Relaxed structures: Pnma LaBO3(100) on P63/mmc MoSe2(0001)

2 cells of LaBO3(100) on 9 of MoSe2(0001), with [011] along [11-20]; the film is strained by +4.4% and −2.8% in the plane and −1.7% along its normal. The learned potential PET-MAD placed the film on the substrate, for up to three pairs of terminations. DFT then relaxed up to 6 Å on each side of the interface, with the rest of the substrate held and the rest of the film rigid, and the same atoms of each slab alone.

The interface (28 B, 28 La, 36 Mo, 84 O and 72 Se atoms), relaxed in r2SCAN+rVV10:
248
Lattice="9.9299 0 0 -4.9649 8.5995 0 0 0 57.6" pbc="T T F"
Se 1.66 0.955 6.553
Se 4.97 0.955 6.553
Se 8.28 0.955 6.553
Se 0.005 3.822 6.553
Se 3.315 3.822 6.553
Se 6.625 3.822 6.553
Se -1.65 6.688 6.553
Se 1.66 6.688 6.553
Se 4.97 6.688 6.553
Mo 0.003 1.91 8.208
Mo 3.313 1.91 8.208
Mo 6.623 1.91 8.208
Mo -1.652 4.777 8.208
Mo 1.658 4.777 8.208
Mo 4.968 4.777 8.208
Mo -3.307 7.643 8.208
Mo 0.003 7.643 8.208
Mo 3.313 7.643 8.208
Se 1.657 0.954 9.857
Se 4.967 0.954 9.857
Se 8.277 0.954 9.857
Se 0.002 3.82 9.857
Se 3.312 3.82 9.857
Se 6.622 3.82 9.857
Se -1.653 6.687 9.857
Se 1.657 6.687 9.857
Se 4.967 6.687 9.857
Se 0 1.911 13.142
Se 3.31 1.911 13.142
Se 6.62 1.911 13.142
Se -1.655 4.777 13.142
Se 1.655 4.777 13.142
Se 4.965 4.777 13.142
Se -3.31 7.644 13.142
Se 0 7.644 13.142
Se 3.31 7.644 13.142
Mo 1.655 0.956 14.801
Mo 4.965 0.956 14.801
Mo 8.275 0.956 14.801
Mo 0 3.822 14.801
Mo 3.31 3.822 14.801
Mo 6.62 3.822 14.801
Mo -1.655 6.689 14.801
Mo 1.655 6.689 14.801
Mo 4.965 6.689 14.801
Se 0 1.911 16.46
Se 3.31 1.911 16.46
Se 6.62 1.911 16.46
Se -1.655 4.777 16.46
Se 1.655 4.777 16.46
Se 4.965 4.777 16.46
Se -3.31 7.644 16.46
Se 0 7.644 16.46
Se 3.31 7.644 16.46
Se 1.655 0.956 19.705
Se 4.965 0.956 19.705
Se 8.275 0.956 19.705
Se 0 3.822 19.705
Se 3.31 3.822 19.705
Se 6.62 3.822 19.705
Se -1.655 6.689 19.705
Se 1.655 6.689 19.705
Se 4.965 6.689 19.705
Mo 0 1.911 21.364
Mo 3.31 1.911 21.364
Mo 6.62 1.911 21.364
Mo -1.655 4.777 21.364
Mo 1.655 4.777 21.364
Mo 4.965 4.777 21.364
Mo -3.31 7.644 21.364
Mo 0 7.644 21.364
Mo 3.31 7.644 21.364
Se 1.655 0.956 23.023
Se 4.965 0.956 23.023
Se 8.275 0.956 23.023
Se 0 3.822 23.023
Se 3.31 3.822 23.023
Se 6.62 3.822 23.023
Se -1.655 6.689 23.023
Se 1.655 6.689 23.023
Se 4.965 6.689 23.023
Se 0.007 1.926 26.267
Se 3.312 1.914 26.27
Se 6.612 1.922 26.274
Se -1.66 4.777 26.3
Se 1.652 4.778 26.277
Se 4.969 4.768 26.273
Se -3.295 7.645 26.267
Se -0.003 7.644 26.278
Se 3.308 7.645 26.253
Mo 1.657 0.958 27.92
Mo 4.961 0.955 27.931
Mo 8.281 0.962 27.909
Mo 0.008 3.823 27.943
Mo 3.306 3.822 27.93
Mo -1.652 6.697 27.944
Mo 1.656 6.691 27.927
Mo 4.973 6.693 27.908
Mo 6.611 3.818 27.955
Se 3.323 7.653 29.531
Se 0.001 1.905 29.591
Se 3.303 1.909 29.59
Se 6.626 1.884 29.579
Se -1.651 4.782 29.599
Se 1.663 4.787 29.601
Se 4.942 4.8 29.578
Se 0.01 7.649 29.601
Se -3.317 7.651 29.591
O 4.936 2.871 32.255
B 6.122 3.549 32.329
B 3.583 7.816 32.333
O 8.588 0.588 32.404
O 2.396 7.137 32.374
O 4.785 7.154 32.413
O 7.316 2.882 32.469
O 6.156 4.916 32.457
La 6.213 0.742 33.076
La 3.736 5.029 33.076
La 0.985 0.582 33.168
La -1.471 4.896 33.216
O 3.589 0.577 33.871
O -0.101 2.812 33.949
O 2.272 2.803 33.882
B 1.106 3.501 33.948
O 1.101 4.862 33.906
O -2.599 7.14 33.949
O -0.226 7.107 33.918
B -1.386 7.818 33.949
O 6.095 2.17 35.1
B 6.091 3.534 35.061
O 4.909 4.213 35.089
O 3.623 6.473 35.108
B 3.613 7.836 35.055
O 2.435 8.521 35.1
O 4.817 8.534 35.123
O 7.291 4.23 35.16
La 3.587 2.073 35.869
La 1.114 6.378 35.869
La 8.548 2.09 35.983
La 6.066 6.391 35.982
O 1.119 2.158 36.825
O -0.049 4.209 36.817
O 2.333 4.207 36.795
O -1.362 6.459 36.827
O -2.532 8.508 36.815
O -0.153 8.511 36.795
B 1.137 3.527 36.855
B -1.346 7.827 36.855
O 8.472 0.563 37.895
O 4.857 2.774 37.93
O 7.238 2.872 37.9
B 6.026 3.499 37.863
O 5.989 4.863 37.895
O 2.374 7.074 37.93
O 4.755 7.171 37.9
B 3.543 7.799 37.863
La 1.107 0.65 38.785
La 6.073 0.647 38.818
La -1.375 4.95 38.785
La 3.591 4.947 38.818
O 3.506 0.566 39.705
O -0.109 2.774 39.677
O 2.271 2.874 39.703
B 1.059 3.501 39.74
O 1.023 4.865 39.705
O -2.592 7.074 39.677
O -0.212 7.173 39.703
B -1.423 7.8 39.74
O 6.144 2.166 40.748
B 6.105 3.531 40.717
O 3.662 6.466 40.748
B 3.622 7.83 40.717
O 4.893 4.157 40.76
O 7.272 4.258 40.777
O 2.41 8.456 40.76
O 4.79 8.558 40.777
La 3.576 2.083 41.64
La 1.093 6.382 41.64
La 8.539 2.082 41.67
La 6.056 6.382 41.67
O -0.072 4.157 42.548
O 2.308 4.261 42.532
O -2.555 8.457 42.548
O -0.175 8.56 42.532
O 1.183 2.168 42.567
B 1.141 3.532 42.594
O -1.3 6.468 42.567
B -1.342 7.832 42.594
O 8.472 0.563 43.602
O 4.857 2.774 43.637
O 7.238 2.872 43.607
B 6.026 3.499 43.57
O 5.989 4.863 43.602
O 2.374 7.074 43.637
O 4.755 7.171 43.607
B 3.543 7.799 43.57
La 1.107 0.65 44.492
La 6.073 0.647 44.525
La -1.375 4.95 44.492
La 3.591 4.947 44.525
O 3.506 0.566 45.413
O -0.109 2.774 45.384
O 2.271 2.874 45.41
B 1.059 3.501 45.447
O 1.023 4.865 45.413
O -2.592 7.074 45.384
O -0.212 7.173 45.41
B -1.423 7.8 45.447
B 6.103 3.528 46.445
B 3.62 7.828 46.445
O 6.089 2.159 46.479
O 4.913 4.202 46.479
O 7.294 4.214 46.503
O 3.606 6.459 46.479
O 2.43 8.502 46.479
O 4.811 8.514 46.503
La 3.587 2.091 47.313
La 1.104 6.391 47.313
La 8.558 2.09 47.456
La 6.075 6.389 47.456
O 2.331 4.226 48.148
O -0.151 8.526 48.148
O 1.141 2.165 48.227
O -0.048 4.21 48.226
O -1.341 6.464 48.227
O -2.53 8.51 48.226
B 1.128 3.526 48.264
B -1.354 7.826 48.264
O 4.874 2.811 49.305
B 6.069 3.527 49.334
O 2.392 7.11 49.305
B 3.586 7.826 49.334
O 8.5 0.585 49.394
O 7.25 2.858 49.414
O 6.018 4.885 49.394
O 4.768 7.158 49.414
La 5.955 0.59 50.053
La 3.472 4.89 50.053
La 1.313 0.76 50.267
La -1.17 5.06 50.267
O 3.67 0.613 50.91
O 2.386 2.898 50.892
O 1.188 4.913 50.91
O -0.096 7.198 50.892
O -0.001 2.844 51.05
B 1.175 3.54 51.042
O -2.483 7.144 51.05
B -1.308 7.84 51.042

The strained slab of Pnma LaBO3(100) alone (28 B, 28 La and 84 O atoms), relaxed in r2SCAN+rVV10:
140
Lattice="9.9299 0 0 -4.9649 8.5995 0 0 0 32" pbc="T T F"
O 4.945 2.88 6.576
B 6.13 3.556 6.605
O 2.462 7.18 6.576
B 3.647 7.855 6.605
O 8.656 0.627 6.731
O 7.33 2.893 6.743
O 6.174 4.927 6.731
O 4.848 7.192 6.743
La 6.281 0.776 7.378
La 3.799 5.075 7.378
La 1.001 0.59 7.579
La -1.481 4.89 7.58
O 3.599 0.575 8.225
O 2.274 2.805 8.243
O 1.116 4.875 8.225
O -0.209 7.104 8.243
O -0.097 2.834 8.324
B 1.116 3.517 8.301
O -2.58 7.134 8.324
B -1.366 7.817 8.301
O 6.11 2.177 9.426
B 6.1 3.54 9.391
O 4.924 4.225 9.415
O 3.628 6.477 9.426
B 3.617 7.839 9.391
O 2.441 8.525 9.415
O 7.301 4.236 9.503
O 4.819 8.536 9.503
La 3.604 2.081 10.201
La 1.122 6.381 10.201
La 8.558 2.095 10.341
La 6.075 6.395 10.341
O 2.34 4.212 11.136
O -0.142 8.512 11.136
O 1.126 2.163 11.173
B 1.145 3.531 11.199
O -0.041 4.214 11.16
O -1.356 6.462 11.173
B -1.337 7.831 11.199
O -2.523 8.514 11.16
O 8.476 0.565 12.239
O 7.242 2.873 12.243
B 6.03 3.5 12.207
O 5.994 4.865 12.239
O 4.76 7.173 12.243
B 3.548 7.8 12.207
O 4.861 2.775 12.274
O 2.379 7.075 12.274
La 1.112 0.651 13.129
La -1.371 4.951 13.129
La 6.078 0.648 13.161
La 3.595 4.948 13.161
O 3.51 0.567 14.049
O -0.105 2.775 14.021
O 2.275 2.875 14.046
O 1.028 4.867 14.049
O -2.587 7.075 14.021
O -0.207 7.175 14.046
B 1.064 3.502 14.084
B -1.419 7.802 14.084
O 6.149 2.167 15.091
B 6.109 3.532 15.06
O 4.897 4.158 15.103
O 7.277 4.26 15.121
O 3.666 6.467 15.091
B 3.627 7.832 15.06
O 2.415 8.458 15.103
O 4.795 8.559 15.121
La 3.58 2.084 15.983
La 8.543 2.083 16.013
La 1.098 6.384 15.983
La 6.061 6.383 16.013
O 1.187 2.169 16.91
B 1.145 3.534 16.937
O -0.068 4.159 16.892
O 2.312 4.262 16.875
O -1.295 6.469 16.91
B -1.337 7.834 16.937
O -2.55 8.459 16.892
O -0.17 8.562 16.875
O 8.476 0.565 17.946
B 6.03 3.5 17.914
O 5.994 4.865 17.946
B 3.548 7.8 17.914
O 4.861 2.775 17.981
O 7.242 2.873 17.951
O 2.379 7.075 17.981
O 4.76 7.173 17.951
La 1.112 0.651 18.836
La -1.371 4.951 18.836
La 6.078 0.648 18.869
La 3.595 4.948 18.869
O -0.105 2.775 19.728
O -2.587 7.075 19.728
O 3.51 0.567 19.756
O 2.275 2.875 19.754
B 1.064 3.502 19.791
O 1.028 4.867 19.756
O -0.207 7.175 19.754
B -1.419 7.802 19.791
O 6.093 2.161 20.823
B 6.107 3.53 20.788
O 4.917 4.203 20.822
O 7.298 4.215 20.847
O 3.611 6.461 20.823
B 3.625 7.829 20.788
O 2.435 8.503 20.822
O 4.816 8.515 20.847
La 3.591 2.093 21.657
La 1.109 6.392 21.657
La 8.562 2.091 21.799
La 6.08 6.391 21.799
O 2.336 4.228 22.491
O -0.147 8.527 22.491
O 1.146 2.166 22.57
B 1.133 3.527 22.607
O -0.043 4.212 22.569
O -1.337 6.466 22.57
B -1.35 7.827 22.607
O -2.526 8.512 22.569
O 4.878 2.812 23.649
O 2.396 7.112 23.649
O 8.505 0.586 23.738
B 6.073 3.528 23.678
O 6.022 4.886 23.738
B 3.591 7.828 23.678
O 7.254 2.86 23.757
O 4.772 7.159 23.757
La 5.959 0.592 24.397
La 3.476 4.891 24.397
La 1.317 0.761 24.611
La -1.165 5.061 24.611
O 2.391 2.899 25.235
O -0.092 7.199 25.235
O 3.675 0.614 25.254
O 1.192 4.914 25.254
O 0.004 2.846 25.393
B 1.179 3.542 25.386
O -2.479 7.145 25.393
B -1.303 7.841 25.386
